Relaxed surfaces of MgCdZn2S4 (I-42m)

Miller indices refer to the conventional cell with roughly a = 5.6 Å, c = 11.4 Å. A slab's termination, or an adsorbate's site, needn't be the most stable one. Unless it was free, the lattice is the bulk crystal's, which may come from another functional.

A (102) slab (6 Cd, 6 Mg, 24 S and 12 Zn atoms), relaxed in r2SCAN+rVV10:
48
Lattice="5.5262 0 0 0 15.7482 0 0 0 24.4319" pbc="T T F"
S 4.179 1.914 7.148
S 4.309 9.862 7.053
S 4.008 6.11 7.193
S 4.062 13.904 7.233
Mg 5.306 11.932 7.632
Cd 5.238 4.052 7.694
Zn 5.219 7.926 7.747
Zn 5.207 0.018 7.777
Mg 2.824 2.039 9.145
Cd 2.865 9.93 9.1
S 1.476 0.019 9.193
Zn 2.839 5.995 9.186
S 1.415 7.865 9.249
Zn 2.843 13.851 9.194
S 1.514 4.074 9.399
S 1.428 11.993 9.354
S 4.271 5.978 11.084
S 4.183 13.79 11.147
S 4.146 2.198 11.227
Cd 0.067 0.133 11.304
Zn 0.075 4.045 11.274
Mg 0.076 8.01 11.285
S 4.225 10.009 11.28
Zn 0.067 11.914 11.283
Cd 2.83 6.036 13.128
Zn 2.831 10.004 13.149
Mg 2.839 13.908 13.147
Zn 2.838 2.125 13.158
S 1.383 3.972 13.205
S 1.462 11.909 13.152
S 1.508 0.191 13.348
S 1.42 8.127 13.285
S 4.277 2.095 15.033
S 4.191 9.925 15.078
Zn 0.076 0.174 15.245
S 4.239 6.15 15.239
Zn 0.08 8.066 15.238
S 4.179 14.053 15.182
Mg 0.061 4.131 15.287
Cd 0.102 11.987 15.332
Cd 2.475 2.117 16.738
Zn 2.444 6.152 16.654
Zn 2.456 13.992 16.685
Mg 2.543 9.986 16.8
S 1.245 0.06 17.239
S 1.298 8.013 17.199
S 1.416 4.255 17.284
S 1.546 12.055 17.379

A (110) slab (3 Cd, 3 Mg, 12 S and 6 Zn atoms), relaxed in r2SCAN+rVV10 with the first 8 atoms held:
24
Lattice="6.836 0 0 -2.3687 6.4126 0 0 0 24.2087" pbc="T T F"
S 3.472 2.344 11.098
Zn 3.418 0 11.157
Zn -1.184 3.206 11.157
S -1.13 5.55 11.217
Mg 0 0 13.111
S -0.156 2.417 13.111
Cd 2.234 3.206 13.111
S 2.146 5.721 13.111
S -1.117 5.54 7.033
S 3.446 2.362 7.142
Zn 3.151 0.183 7.689
Zn 5.388 3.394 7.689
Mg 2.275 3.178 9.106
Cd -2.308 6.37 9.091
S -0.049 2.477 9.245
S 2.127 5.6 9.245
S -1.12 5.543 15.009
S 3.477 2.34 15.142
Zn -1.155 3.191 15.124
Zn 1.074 6.39 15.124
Cd 6.558 0.194 16.643
Mg 1.977 3.385 16.687
S -0.185 2.578 17.128
S 1.984 5.693 17.128

A (001) slab (3 Cd, 3 Mg, 12 S and 6 Zn atoms), relaxed in r2SCAN+rVV10:
24
Lattice="5.5262 0 0 0 5.5262 0 0 0 31.2073" pbc="T T F"
Zn 0 2.763 8.232
S 4.072 1.226 8.419
S 1.455 4.3 8.419
Mg 0 0 9.966
Cd 2.763 2.763 9.982
S 1.331 1.343 11.498
S 4.195 4.183 11.498
Zn 2.763 0 12.786
Zn 0 2.763 12.801
S 4.101 1.421 14.089
S 1.426 4.106 14.089
Cd 0 0 15.604
Mg 2.763 2.763 15.604
S 1.426 1.421 17.118
S 4.101 4.106 17.118
Zn 2.763 0 18.421
Zn 0 2.763 18.406
S 4.195 1.343 19.709
S 1.331 4.183 19.709
Mg 0 0 21.241
Cd 2.763 2.763 21.225
S 1.455 1.226 22.788
S 4.072 4.3 22.788
Zn 0 2.763 22.975

A (103) slab (8 Cd, 8 Mg, 32 S and 16 Zn atoms), relaxed in r2SCAN+rVV10 with the first 22 atoms held:
64
Lattice="10.3832 0 0 2.9412 10.6539 0 0 0 26.768" pbc="T T F"
S 1.457 1.075 11.383
S 2.928 6.402 11.383
Cd 4.501 4.49 11.836
Cd 5.971 9.817 11.836
S 6.832 5.324 12.288
S 8.302 10.651 12.288
Zn 8.222 3.463 12.61
Zn 9.692 8.79 12.61
S 10.414 4.247 12.885
S 11.885 9.574 12.885
Mg 1.559 2.436 13.384
Mg 3.03 7.763 13.384
S 3.801 3.207 13.883
S 5.271 8.534 13.883
Zn 5.28 1.409 14.158
Zn 6.751 6.736 14.158
S 7.428 2.293 14.48
S 8.899 7.62 14.48
Cd 9.001 0.381 14.933
Cd 10.472 5.708 14.933
S 0.949 1.215 15.385
S 2.42 6.542 15.385
S 2.248 0.71 7.548
S 3.858 6.641 7.474
Mg 4.419 9.093 7.997
S 6.188 0.201 8.145
S 7.321 5.247 8.186
Zn 5.092 4.954 8.39
Zn 6.998 10.372 8.372
S 11.324 4.192 9.025
Cd 8.94 3.651 9.069
Cd 10.197 8.957 9.151
S 12.658 9.46 9.161
Zn 2.874 7.24 9.349
Zn 2.104 2.21 9.352
S 4.362 3.149 9.687
S 6.2 8.577 9.666
Mg 7.435 6.559 10.208
Mg 5.981 1.387 10.275
S 8.258 1.99 10.808
S 9.707 7.24 10.814
Zn 11.207 5.36 10.997
Zn 9.74 0.172 11.068
Zn 5.238 10.012 15.71
Zn 3.68 4.573 15.761
S 5.928 5.446 15.934
S 4.51 0.129 15.985
Mg 7.576 3.757 16.497
Mg 9.029 9.013 16.559
S 9.855 4.514 17.084
S 11.171 10 17.073
Zn 0.912 2.541 17.404
Zn 2.963 7.213 17.417
Cd 4.669 1.981 17.626
S 4.636 8.797 17.632
S 2.912 3.669 17.724
Cd 6.463 7.06 17.708
Zn 8.335 1.304 18.357
Zn 10.278 6.409 18.386
S 6.759 2.813 18.578
S 8.533 7.838 18.631
Mg 12.966 9.604 18.765
S 10.407 1.311 19.194
S 12.202 7.206 19.303

A (110) slab (5 Cd, 5 Mg, 20 S and 10 Zn atoms), relaxed in r2SCAN+rVV10 with the first 16 atoms held:
40
Lattice="6.836 0 0 -2.3687 6.4126 0 0 0 32.024" pbc="T T F"
Mg 0 0 13.111
S -0.156 2.417 13.111
Cd 2.234 3.206 13.111
S 2.146 5.721 13.111
S -1.13 5.55 15.005
Zn 3.418 0 15.065
S 3.472 2.344 15.125
Zn -1.184 3.206 15.065
Cd 0 0 17.019
S -0.088 2.515 17.019
Mg 2.234 3.206 17.019
S 2.078 5.623 17.019
S 3.472 2.344 18.913
Zn 3.418 0 18.973
Zn -1.184 3.206 18.973
S -1.13 5.55 19.032
S -1.127 5.547 7.018
S 3.432 2.372 7.129
Zn 3.132 0.196 7.691
Zn 5.369 3.406 7.691
Mg 2.245 3.198 9.079
Cd -2.337 6.391 9.056
S -0.073 2.492 9.254
S 2.105 5.617 9.254
S 3.449 2.359 11.061
Zn 3.406 0.012 11.188
Zn 5.636 3.214 11.188
S -1.149 5.563 11.178
Mg 6.821 0.011 20.901
S -0.179 2.436 20.947
Cd 2.225 3.212 20.912
S 2.12 5.736 20.947
S -1.154 5.566 22.822
Zn 3.407 0 22.954
S 3.448 2.361 22.964
Zn -1.188 3.217 22.954
Cd 6.517 0.222 24.443
Mg 1.941 3.411 24.5
S -0.217 2.601 24.953
S 1.952 5.715 24.953

A (102) slab (9 Cd, 9 Mg, 36 S and 18 Zn atoms), relaxed in r2SCAN+rVV10 with the first 24 atoms held:
72
Lattice="5.5262 0 0 0 15.7482 0 0 0 30.3368" pbc="T T F"
S 1.424 11.911 13.095
Zn 2.763 2.115 13.2
S 1.339 3.978 13.155
Cd 2.763 6.052 13.2
S 1.339 8.126 13.245
Zn 2.763 9.989 13.2
Mg 2.763 13.926 13.2
S 1.424 0.193 13.305
S 4.187 2.098 15.063
S 4.103 9.912 15.123
Zn 0 0.176 15.168
Mg 0 4.113 15.168
Zn 0 8.05 15.168
Cd 0 11.987 15.168
S 4.103 14.061 15.214
S 4.187 6.128 15.274
S 1.424 8.032 17.032
S 1.339 0.099 17.092
Cd 2.763 2.174 17.137
Zn 2.763 6.111 17.137
Mg 2.763 10.048 17.137
Zn 2.763 13.985 17.137
S 1.339 4.248 17.182
S 1.424 12.063 17.242
S 4.089 1.915 7.149
S 4.216 9.865 7.059
S 3.923 6.11 7.198
S 3.982 13.905 7.241
Mg 5.228 11.931 7.618
Cd 5.158 4.051 7.68
Zn 5.135 7.928 7.737
Zn 5.128 0.022 7.768
Cd 2.789 9.933 9.125
S 1.402 0.02 9.176
Mg 2.747 2.043 9.158
Zn 2.762 5.996 9.199
S 1.337 7.865 9.231
Zn 2.768 13.852 9.207
S 1.347 11.996 9.34
S 1.431 4.077 9.385
S 4.176 5.978 11.11
S 4.063 2.2 11.244
S 4.094 13.789 11.172
Cd 5.502 0.133 11.264
Zn 5.515 4.049 11.251
Mg 5.516 8.004 11.253
S 4.147 10.006 11.304
Zn 5.509 11.913 11.258
S 4.147 13.967 19.033
Mg 5.516 0.222 19.084
Zn 5.515 4.176 19.085
S 4.063 6.026 19.093
Cd 5.502 8.092 19.073
Zn 5.509 12.061 19.079
S 4.176 2.247 19.227
S 4.094 10.185 19.165
S 1.431 4.149 20.952
S 1.347 11.978 20.997
S 1.337 0.36 21.105
Zn 2.762 2.23 21.138
Zn 2.768 10.122 21.129
Mg 2.747 6.183 21.179
S 1.402 8.205 21.161
Cd 2.789 14.041 21.212
Zn 5.135 0.298 22.6
Zn 5.128 8.203 22.569
Cd 5.158 4.175 22.657
Mg 5.228 12.043 22.719
S 3.923 2.116 23.139
S 3.982 10.069 23.096
S 4.089 6.311 23.187
S 4.216 14.109 23.278
